Relaxed structures from a DFT study of one Cr atom on free-standing monolayer 1H-WS2 with two S vacancies, one in each face and as close as they can be

They can include metastable forms and reference structures, such as a clean host or a free molecule. Learned potentials proposed many of the starting structures, and made any amorphous part.

A slab (CrS52W27, net moment 2 μB), relaxed in r2SCAN+rVV10:
80
Lattice="14.2655 8.2362 0 -14.2655 8.2362 0 0 0 17" pbc="T T F"
S -4.747 2.743 6.646
S -1.554 2.716 6.624
S -3.168 5.489 6.647
S 11.187 8.245 6.639
S 0.002 10.989 6.644
S 3.17 10.985 6.646
S -1.537 13.797 6.635
S 1.576 13.767 6.622
S 1.53 2.642 6.663
S 4.732 2.733 6.664
S -9.52 5.5 6.651
S -6.344 5.498 6.653
S 0.002 5.481 6.65
S 3.16 5.457 6.659
S 6.345 5.487 6.661
S 9.538 5.508 6.658
S -11.216 8.242 6.663
S -7.962 8.245 6.66
S -4.762 8.248 6.658
S -1.586 8.241 6.651
S 1.59 8.23 6.653
S 4.763 8.226 6.658
S 7.957 8.24 6.655
S -6.343 10.988 6.661
S -3.154 11.007 6.654
S 6.344 10.979 6.652
W 1.395 0.813 8.235
W -1.449 0.918 8.176
W -3.159 3.649 8.203
W -0.011 3.633 8.209
W 3.138 3.619 8.222
W -6.335 3.662 8.211
W 6.332 3.656 8.223
W -7.938 6.411 8.216
W -4.753 6.409 8.213
W -1.584 6.403 8.21
W 1.583 6.394 8.215
W 4.75 6.391 8.22
W 7.944 6.411 8.217
W 11.152 6.438 8.202
W -9.565 9.146 8.222
W 6.357 9.148 8.215
W -6.357 9.155 8.22
W -3.166 9.168 8.215
W 0.003 9.156 8.211
W 3.174 9.153 8.213
W 9.556 9.158 8.208
W -4.742 11.911 8.217
W -1.557 11.931 8.206
W 1.58 11.912 8.201
W 4.753 11.9 8.21
W 3.137 14.647 8.208
W 0.064 14.752 8.17
S 1.517 2.647 9.78
S -4.741 2.745 9.768
S -1.558 2.686 9.768
S 4.733 2.733 9.782
S -6.342 5.495 9.774
S -3.165 5.481 9.771
S -0.003 5.478 9.772
S 3.157 5.463 9.779
S 6.347 5.491 9.78
S 9.549 5.513 9.768
S -11.22 8.229 9.779
S -7.959 8.24 9.779
S -4.757 8.245 9.774
S -1.583 8.24 9.772
S 1.587 8.234 9.773
S 4.762 8.232 9.774
S 7.963 8.244 9.774
S 11.229 8.265 9.763
S -6.337 10.988 9.78
S -3.146 11.01 9.773
S 0.006 10.994 9.766
S 3.163 10.992 9.771
S 6.344 10.983 9.773
S 4.74 13.732 9.771
S -1.495 13.825 9.761
S 1.544 13.781 9.766
Cr -0.215 16.33 10.378

A slab (CrS52W27), relaxed in r2SCAN+rVV10:
80
Lattice="14.2655 8.2362 0 -14.2655 8.2362 0 0 0 17" pbc="T T F"
S 11.106 7.963 5.857
W 11.298 8.918 7.753
S -1.483 2.52 7.925
S 1.581 2.632 7.939
S -3.119 5.426 7.899
S 0.033 5.433 7.918
S -9.517 5.508 7.902
S -6.312 5.46 7.894
S 3.188 5.468 7.924
S 6.362 5.503 7.936
S 9.566 5.588 7.913
S -7.927 8.248 7.896
S -4.727 8.231 7.885
S -1.558 8.228 7.889
S 1.606 8.235 7.91
S 4.771 8.24 7.945
S -11.185 8.264 7.925
S 9.65 10.862 7.852
S -9.495 10.98 7.916
S -6.308 11.01 7.898
S -3.132 11.036 7.879
S 0.018 11.022 7.885
S 3.173 11.009 7.91
S 6.356 10.96 7.93
S 1.532 13.843 7.903
S -1.517 13.913 7.882
S 7.927 8.239 7.978
W -7.91 6.41 9.448
W -4.716 6.379 9.441
W 11.174 6.564 9.43
W -6.316 9.158 9.447
W -3.14 9.174 9.437
W 0.013 9.171 9.45
W -4.708 11.945 9.449
W -1.547 11.978 9.433
W -3.098 3.579 9.47
W 0.038 3.582 9.494
W 3.182 3.628 9.485
W -11.118 6.443 9.467
W -1.555 6.379 9.454
W 1.6 6.391 9.474
W 4.761 6.398 9.499
W 7.951 6.417 9.508
W -12.804 9.055 9.506
W -9.52 9.155 9.471
W 3.171 9.171 9.481
W 6.345 9.151 9.529
W -7.901 11.896 9.475
W 4.764 11.916 9.47
W 7.971 11.864 9.464
W 1.577 11.954 9.454
W 0.026 14.878 9.453
Cr -1.261 0.847 9.604
W 9.46 9.152 9.594
S -1.491 2.617 11.046
S -3.129 5.446 11.006
S -9.505 5.519 11.018
S -6.314 5.479 11
S 0.02 5.457 11.029
S 3.169 5.467 11.05
S 9.607 5.548 11.01
S -11.165 8.248 11.044
S -7.906 8.239 11.013
S -4.719 8.232 10.993
S -1.571 8.24 11.001
S 1.579 8.245 11.027
S 11.288 8.314 11.004
S -9.486 10.97 11.038
S -6.286 10.993 11.013
S -3.121 11.029 10.993
S 0.002 11.026 11.001
S 3.159 11.028 11.028
S 6.364 11.017 11.044
S 1.521 13.839 11.012
S -1.508 13.877 10.98
S 1.585 2.651 11.054
S -4.711 2.771 11.07
S 6.358 5.473 11.053
S 4.733 8.238 11.063
S 7.892 8.183 11.143
